Relaxed point defects in Be2GeSiP4 (I-4)

Each is one defect in a periodic cell, named by the atoms that it adds and removes. Nearby atoms may have rearranged, and its site needn't be the most stable one. Unless it was free, the lattice is the bulk crystal's, which may come from another functional.

Be in place of one Si atom (Be13Ge6P24Si5, charge -2), relaxed in r2SCAN:
48
Lattice="2.5759 -7.7277 -5.1481 2.5759 7.7277 -5.1481 7.7277 -2.5759 5.1481" pbc="T T T"
Be 5.174 -2.598 -7.759
Si 7.729 -0.017 -7.72
Be 5.151 2.569 -7.719
P 3.842 -3.773 -6.455
P 6.469 -1.392 -6.46
P 3.836 1.382 -6.437
Ge 5.19 -5.205 -5.191
Be 2.587 -2.575 -5.152
Be 7.765 -2.598 -5.179
Ge 5.21 0.031 -5.109
Ge 10.303 -0.01 -5.149
Be 7.703 2.532 -5.129
Be 2.59 2.622 -5.132
Ge 5.101 5.109 -5.104
Be 2.576 7.722 -5.149
P 3.775 -6.474 -3.831
P 6.529 -3.833 -3.849
P 11.684 -3.841 -3.834
P 3.78 -1.316 -3.834
P 8.923 -1.327 -3.823
P 6.502 1.366 -3.777
P 3.803 3.778 -3.776
Be 7.729 -5.157 -2.593
Si 5.148 -2.588 -2.572
Si 10.323 -2.573 -2.571
Be 7.711 0.024 -2.611
Be 5.153 2.573 -2.58
Si 10.296 2.578 -2.559
Be 2.598 0.017 -2.548
Be 7.692 5.128 -2.548
P 3.944 1.226 -1.371
P 6.357 3.917 -1.364
P 9.05 -9.116 -1.321
P 6.412 -6.345 -1.315
P 3.889 -3.961 -1.3
P 9.049 -3.957 -1.314
P 1.265 -1.194 -1.312
P 6.403 -1.19 -1.316
P 9.035 1.191 -1.314
Ge 7.719 -2.575 0.006
Be 5.106 0.013 -0.028
Ge 7.693 2.619 -0.045
P 9.108 -6.401 1.314
P 6.336 -3.908 1.317
P 3.953 -1.264 1.306
P 9.117 -1.248 1.31
P 6.351 1.252 1.298
Si 7.732 0.007 2.572

Be in place of one Si atom (Be13Ge6P24Si5, charge -1, atomic moments summing to 0.6 μB), relaxed in r2SCAN:
48
Lattice="2.5759 -7.7277 -5.1481 2.5759 7.7277 -5.1481 7.7277 -2.5759 5.1481" pbc="T T T"
Be 5.177 -2.606 -7.74
Si 7.731 -0.016 -7.716
Be 5.151 2.572 -7.722
P 3.848 -3.774 -6.461
P 6.473 -1.399 -6.466
P 3.843 1.384 -6.448
Ge 5.185 -5.206 -5.176
Be 7.759 -2.596 -5.165
Be 2.585 -2.574 -5.148
Ge 5.201 0.023 -5.109
Ge 10.303 -0.007 -5.145
Be 7.707 2.544 -5.132
Be 2.588 2.607 -5.128
Ge 5.113 5.115 -5.112
Be 2.578 7.723 -5.142
P 6.533 -3.835 -3.855
P 3.775 -6.478 -3.83
P 11.69 -3.84 -3.838
P 3.777 -1.32 -3.841
P 8.917 -1.326 -3.832
P 6.499 1.38 -3.802
P 3.809 3.768 -3.802
Be 7.726 -5.154 -2.587
Si 5.151 -2.585 -2.575
Si 10.318 -2.573 -2.562
Be 7.702 0.027 -2.591
Si 10.297 2.58 -2.562
Be 2.597 0.01 -2.546
Be 5.153 2.572 -2.532
Be 7.698 5.133 -2.543
P 3.934 1.228 -1.379
P 6.369 3.92 -1.369
P 9.047 -9.117 -1.322
P 6.415 -6.344 -1.318
P 3.891 -3.962 -1.314
P 9.046 -3.961 -1.321
P 1.263 -1.19 -1.318
P 6.401 -1.184 -1.322
P 9.03 1.195 -1.321
Ge 7.719 -2.575 0.006
Be 5.106 0.013 -0.014
Ge 7.693 2.615 -0.026
P 9.11 -6.399 1.309
P 6.334 -3.902 1.311
P 3.956 -1.261 1.302
P 9.116 -1.25 1.303
P 6.348 1.248 1.301
Si 7.734 0.001 2.576

Be in place of one Ge atom (Be13Ge5P24Si6, charge -2), relaxed in r2SCAN:
48
Lattice="2.5759 -7.7277 -5.1481 2.5759 7.7277 -5.1481 7.7277 -2.5759 5.1481" pbc="T T T"
Be 5.154 -0.004 -10.29
Be 5.198 -2.55 -7.694
Si 7.688 -0.049 -7.666
Be 5.112 2.544 -7.688
P 3.836 -3.763 -6.452
P 6.4 -1.31 -6.373
P 3.903 1.306 -6.372
Be 7.697 -2.553 -5.179
Be 5.152 -0.002 -5.155
Be 2.61 2.553 -5.181
Ge 5.156 -5.166 -5.145
Be 2.6 -2.541 -5.119
Ge 10.29 0.001 -5.132
Be 7.693 2.54 -5.124
Ge 5.155 5.129 -5.147
P 3.854 -1.249 -3.914
P 6.453 1.242 -3.919
P 3.773 -6.483 -3.814
P 6.527 -3.823 -3.833
P 11.688 -3.826 -3.818
P 8.919 -1.336 -3.824
P 3.768 3.819 -3.823
Be 7.721 -5.146 -2.576
Si 5.107 -2.54 -2.613
Be 2.607 -0.042 -2.614
Be 7.697 0.03 -2.618
Si 5.197 2.531 -2.624
Si 10.308 2.569 -2.569
Be 7.717 5.147 -2.579
Si 10.345 -2.527 -2.527
P 9.044 -9.111 -1.308
P 6.403 -6.348 -1.312
P 3.903 -3.965 -1.323
P 9.058 -3.956 -1.319
P 1.263 -1.192 -1.31
P 6.405 -1.194 -1.322
P 3.899 1.191 -1.33
P 9.048 1.181 -1.315
P 6.392 3.952 -1.313
Ge 7.723 -2.581 -0.008
Be 5.146 -0.004 -0.01
Ge 7.738 2.586 -0.006
P 9.12 -6.402 1.313
P 6.342 -3.91 1.315
P 9.113 -1.257 1.31
P 3.947 -1.247 1.316
P 6.351 1.253 1.315
Si 7.739 -0.003 2.58

Si in place of one Be atom (Be11Ge6P24Si7, charge +2), loosely relaxed in r2SCAN:
48
Lattice="2.5759 -7.7277 -5.1481 2.5759 7.7277 -5.1481 7.7277 -2.5759 5.1481" pbc="T T T"
Be 5.186 -2.593 -7.716
Si 7.751 -0.039 -7.684
Be 5.109 2.599 -7.711
P 3.828 -3.749 -6.458
P 6.461 -1.391 -6.45
P 3.834 1.39 -6.455
Ge 5.191 -5.115 -5.191
Be 7.719 -2.586 -5.152
Be 7.717 2.569 -5.159
Ge 5.144 0 -5.141
Ge 10.265 0.026 -5.106
Ge 5.186 5.106 -5.114
P 3.816 -6.422 -3.793
P 11.635 -3.877 -3.8
P 6.534 -3.826 -3.826
P 3.761 -1.324 -3.83
P 8.899 -1.329 -3.832
P 6.536 1.321 -3.844
P 3.762 3.817 -3.834
Be 7.729 -5.148 -2.585
Si 5.149 -2.568 -2.571
Be 2.594 0.035 -2.6
Be 7.707 -0.004 -2.585
Si 5.157 2.566 -2.583
Si 10.259 2.554 -2.599
Be 7.707 5.11 -2.598
Si 10.273 -2.54 -2.54
P 9.002 -9.064 -1.359
P 6.412 -6.334 -1.318
P 3.898 -3.969 -1.327
P 9.042 -3.966 -1.317
P 1.301 -1.228 -1.348
P 6.402 -1.187 -1.312
P 3.904 1.186 -1.317
P 9.044 1.17 -1.323
P 6.395 3.962 -1.314
Ge 7.695 2.537 -0.051
Si 10.298 -10.297 0.002
Be 10.299 -5.134 -0.007
Ge 7.723 -2.572 -0.015
Be 5.156 0 -0.009
Be 10.304 0.001 -0.011
P 9.112 -6.388 1.307
P 6.339 -3.898 1.296
P 9.116 -1.255 1.296
P 3.97 -1.249 1.312
P 6.338 1.252 1.318
Si 7.774 0.028 2.538

Ge in place of one Be atom (Be11Ge7P24Si6, charge +2), loosely relaxed in r2SCAN:
48
Lattice="2.5759 -7.7277 -5.1481 2.5759 7.7277 -5.1481 7.7277 -2.5759 5.1481" pbc="T T T"
Be 5.185 -2.604 -7.707
Si 7.76 -0.035 -7.677
Be 5.111 2.606 -7.701
P 3.826 -3.755 -6.451
P 6.463 -1.389 -6.453
P 3.834 1.387 -6.455
Ge 5.201 -5.113 -5.185
Be 7.721 -2.578 -5.153
Be 7.718 2.568 -5.156
Ge 12.874 -2.571 -5.146
Ge 5.148 0.001 -5.143
Ge 10.264 0.032 -5.11
Ge 5.188 5.101 -5.119
P 3.844 -6.39 -3.756
P 11.607 -3.913 -3.766
P 6.543 -3.817 -3.827
P 3.766 -1.324 -3.835
P 8.904 -1.327 -3.834
P 6.536 1.321 -3.843
P 3.761 3.816 -3.836
Be 7.729 -5.145 -2.585
Si 5.152 -2.567 -2.571
Be 2.602 0.036 -2.609
Be 7.71 -0.002 -2.585
Si 10.26 2.546 -2.607
Si 5.156 2.567 -2.583
Be 7.695 5.109 -2.609
Si 10.266 -2.543 -2.535
P 8.966 -9.042 -1.395
P 1.333 -1.254 -1.385
P 6.413 -6.328 -1.312
P 3.904 -3.971 -1.323
P 9.037 -3.965 -1.31
P 6.404 -1.185 -1.312
P 3.904 1.186 -1.317
P 9.045 1.171 -1.32
P 6.392 3.965 -1.316
Ge 7.685 2.535 -0.052
Be 10.299 -5.133 -0.006
Ge 7.719 -2.573 -0.011
Be 5.153 -0.004 -0.011
Be 10.303 -0.001 -0.011
P 9.116 -6.392 1.304
P 6.337 -3.9 1.298
P 9.112 -1.255 1.297
P 3.964 -1.249 1.306
P 6.33 1.251 1.313
Si 7.768 0.033 2.533

Ge in place of one Be atom (Be11Ge7P24Si6, charge +1, atomic moments summing to 0.4 μB), loosely relaxed in r2SCAN:
48
Lattice="2.5759 -7.7277 -5.1481 2.5759 7.7277 -5.1481 7.7277 -2.5759 5.1481" pbc="T T T"
Be 5.192 -2.609 -7.695
Si 7.762 -0.038 -7.682
Be 5.114 2.597 -7.701
P 3.83 -3.748 -6.453
P 6.486 -1.397 -6.454
P 3.825 1.392 -6.454
Ge 5.179 -5.135 -5.18
Ge 5.147 -0.01 -5.156
Be 7.717 2.567 -5.155
Be 7.723 -2.578 -5.143
Ge 10.277 0.023 -5.127
Ge 5.187 5.117 -5.127
P 6.535 -3.822 -3.827
P 3.758 -1.32 -3.835
P 8.906 -1.323 -3.828
P 6.532 1.321 -3.848
P 3.766 3.82 -3.835
P 3.832 -6.41 -3.746
P 11.583 -3.928 -3.705
Be 7.726 -5.149 -2.581
Si 5.145 -2.565 -2.57
Be 7.711 0.003 -2.583
Be 2.622 0.051 -2.628
Si 10.279 2.545 -2.612
Si 5.157 2.571 -2.583
Be 7.693 5.123 -2.607
Si 10.254 -2.55 -2.522
P 8.968 -9.016 -1.42
P 1.383 -1.27 -1.435
P 6.409 -6.332 -1.31
P 3.902 -3.973 -1.318
P 9.03 -3.961 -1.3
P 6.4 -1.179 -1.311
P 3.912 1.191 -1.318
P 9.054 1.184 -1.319
P 6.391 3.978 -1.318
Be 10.298 -5.134 -0.011
Ge 7.705 -2.575 0.004
Be 5.154 0 -0.017
Be 10.305 0.006 -0.013
Ge 7.679 2.545 -0.04
Ge 10.287 5.11 -0.019
P 9.12 -6.4 1.296
P 6.327 -3.905 1.323
P 3.976 -1.244 1.296
P 9.113 -1.237 1.298
P 6.324 1.247 1.315
Si 7.759 0.047 2.535

P in place of one Si atom (Be24Ge12P49Si11, charge +1), relaxed in r2SCAN:
96
Lattice="-7.7277 -7.7277 -5.1481 7.7277 -7.7277 -5.1481 5.1518 -5.1518 10.2961" pbc="T T T"
P 1.198 -14.207 -8.983
Be 0.002 -12.887 -7.726
P -1.331 -14.076 -6.47
P 1.328 -11.692 -6.471
Ge 0.029 -10.299 -5.156
Ge 5.158 -10.299 -5.155
Be 2.575 -12.852 -5.143
Ge -5.149 -10.299 -5.144
Be -7.724 -7.727 -5.148
Be -2.575 -7.723 -5.143
P 3.756 -16.765 -3.836
P 1.364 -14.114 -3.821
P -1.363 -11.644 -3.82
P 3.775 -11.621 -3.836
P -3.753 -8.988 -3.833
P 1.391 -8.975 -3.835
P 6.541 -8.983 -3.838
P -1.388 -6.467 -3.832
P 3.761 -6.473 -3.84
Be 2.576 -15.453 -2.551
P 0.002 -12.879 -2.573
Si 5.161 -12.877 -2.576
Be -2.571 -10.301 -2.55
Be 2.576 -10.305 -2.596
Be 7.726 -10.297 -2.566
Si -5.142 -7.727 -2.566
Si 0.001 -7.716 -2.573
Si 5.143 -7.738 -2.586
Be -2.578 -5.146 -2.563
Be 2.588 -5.143 -2.575
P 1.258 -16.653 -1.313
P 3.909 -14.268 -1.314
P -3.903 -11.487 -1.314
P 1.233 -11.516 -1.33
P 6.407 -11.495 -1.313
P -1.252 -9.102 -1.31
P 3.891 -9.124 -1.312
P 9.057 -9.107 -1.303
P -3.907 -6.339 -1.297
P 1.255 -6.33 -1.317
P -1.245 -3.957 -1.315
P 3.913 -3.96 -1.295
Be 0.03 -15.452 -0.005
Be 5.157 -15.459 0.004
Ge -2.581 -12.852 0.009
Ge 2.583 -12.906 0.004
Ge 7.727 -12.886 -0.003
Be -0.026 -10.306 -0.003
Be 5.15 -10.311 -0.005
Be 10.301 -10.301 0.007
Ge -2.577 -7.72 0.009
Ge 2.573 -7.726 -0.011
Ge 7.704 -7.735 -0.006
Be 5.156 -5.181 0.005
Be 0.003 -5.145 0.002
P 3.965 -16.713 1.312
P 1.193 -14.204 1.323
P 6.342 -14.204 1.314
P 3.958 -11.561 1.305
P 9.113 -11.561 1.308
P -1.192 -11.549 1.323
P 1.194 -9.059 1.293
P 6.339 -9.057 1.312
P -1.183 -6.405 1.311
P 3.955 -6.41 1.312
P 1.19 -3.888 1.317
Si 2.586 -15.463 2.585
Si 7.739 -15.453 2.566
Be 0.006 -12.873 2.581
Be 5.151 -12.887 2.575
Be 10.31 -12.877 2.566
Si -2.583 -10.29 2.588
Si 2.583 -10.296 2.569
Si 7.731 -10.309 2.575
Be 0.004 -7.734 2.566
Be 5.156 -7.726 2.551
Si 2.572 -5.149 2.574
P -1.318 -14.066 3.835
P 3.826 -14.074 3.848
P 8.987 -14.067 3.827
P 1.333 -11.681 3.835
P 6.469 -11.689 3.833
P 11.63 -11.692 3.834
P -1.318 -8.913 3.835
P 3.842 -8.907 3.833
P 1.326 -6.542 3.829
P 6.496 -6.515 3.819
Be 7.731 -12.878 5.138
Ge 0.002 -10.302 5.149
Be 2.578 -7.728 5.142
Ge 5.152 -10.3 5.151
Ge 10.309 -10.311 5.151
P 6.544 -8.968 6.449
P 3.775 -6.476 6.448
P 1.394 -8.984 6.457
Si 5.159 -7.722 7.72

P in place of one Ge atom (Be24Ge11P49Si12, charge +1), relaxed in r2SCAN:
96
Lattice="-7.7277 -7.7277 -5.1481 7.7277 -7.7277 -5.1481 5.1518 -5.1518 10.2961" pbc="T T T"
P 1.191 -14.195 -8.99
Be 0.037 -12.883 -7.703
P 1.339 -11.676 -6.46
P -1.268 -14.12 -6.407
P 0.003 -15.452 -5.151
Be 2.572 -12.891 -5.171
Ge 5.142 -10.32 -5.161
Be 2.569 -18.021 -5.124
Be -2.56 -12.879 -5.123
Ge -5.14 -10.305 -5.139
Ge 0.009 -10.287 -5.148
Be -2.579 -7.718 -5.134
P 1.332 -14.186 -3.892
P 3.781 -16.78 -3.837
P -1.383 -11.607 -3.834
P 3.753 -11.641 -3.835
P -3.776 -8.977 -3.812
P 1.395 -8.962 -3.842
P 6.534 -8.994 -3.845
P -1.376 -6.461 -3.841
P 3.792 -6.464 -3.814
Be 2.575 -15.482 -2.588
Si -0.025 -12.879 -2.579
Si 5.152 -12.887 -2.579
Be -2.573 -10.291 -2.564
Be 2.576 -10.299 -2.589
Be 7.702 -10.294 -2.561
Si 5.162 -7.755 -2.569
Si -5.154 -7.692 -2.569
Si 0.007 -7.711 -2.573
Be -2.564 -5.142 -2.582
Be 2.585 -5.145 -2.566
P 1.267 -16.641 -1.303
P 3.888 -14.272 -1.328
P -3.908 -11.471 -1.312
P 1.264 -11.508 -1.34
P 6.403 -11.503 -1.315
P -1.24 -9.106 -1.316
P 3.895 -9.116 -1.316
P 9.002 -9.055 -1.259
P -3.884 -6.333 -1.316
P 1.257 -6.326 -1.306
P -1.243 -3.96 -1.318
P 3.921 -3.968 -1.308
Ge 2.598 -18.033 0.011
Be 5.149 -15.466 0
Be 0.009 -15.444 0.003
Ge -2.585 -12.864 0.012
Ge 2.595 -12.871 -0.007
Ge 7.729 -12.885 0
Be 0.008 -10.312 -0.015
Be 5.165 -10.291 -0.025
Ge -2.562 -7.727 -0.002
Ge 2.575 -7.722 -0.002
Be 0.002 -5.136 0.011
Be 0.008 -0.008 -0.003
P 3.973 -16.723 1.339
P 1.208 -14.191 1.312
P 6.337 -14.199 1.309
P -1.177 -11.557 1.308
P 9.124 -11.566 1.314
P 3.987 -11.541 1.31
P 1.196 -9.057 1.304
P 6.402 -8.993 1.255
P -1.182 -6.404 1.312
P 3.957 -6.392 1.311
P 1.193 -3.875 1.332
Si 2.586 -15.45 2.581
Si 7.739 -15.446 2.56
Be 0.012 -12.876 2.574
Be 5.159 -12.874 2.578
Be 10.316 -12.884 2.58
Si -2.559 -10.306 2.576
Si 2.59 -10.3 2.571
Si 7.767 -10.292 2.571
Be 0.008 -7.73 2.568
Be 5.166 -7.692 2.557
Si 2.576 -5.137 2.584
P -1.306 -14.071 3.834
P 3.827 -14.058 3.843
P 8.984 -14.067 3.832
P 1.334 -11.684 3.834
P 6.489 -11.666 3.82
P 11.639 -11.691 3.835
P -1.318 -8.912 3.831
P 3.856 -8.911 3.811
P 1.329 -6.536 3.83
P 6.471 -6.528 3.841
Be 7.748 -12.864 5.146
Ge 0.009 -10.295 5.14
Ge 5.165 -10.291 5.144
Be 2.593 -7.723 5.134
P 1.398 -8.977 6.449
P 6.553 -8.976 6.461
P 3.77 -6.475 6.462
Si 5.164 -7.722 7.722
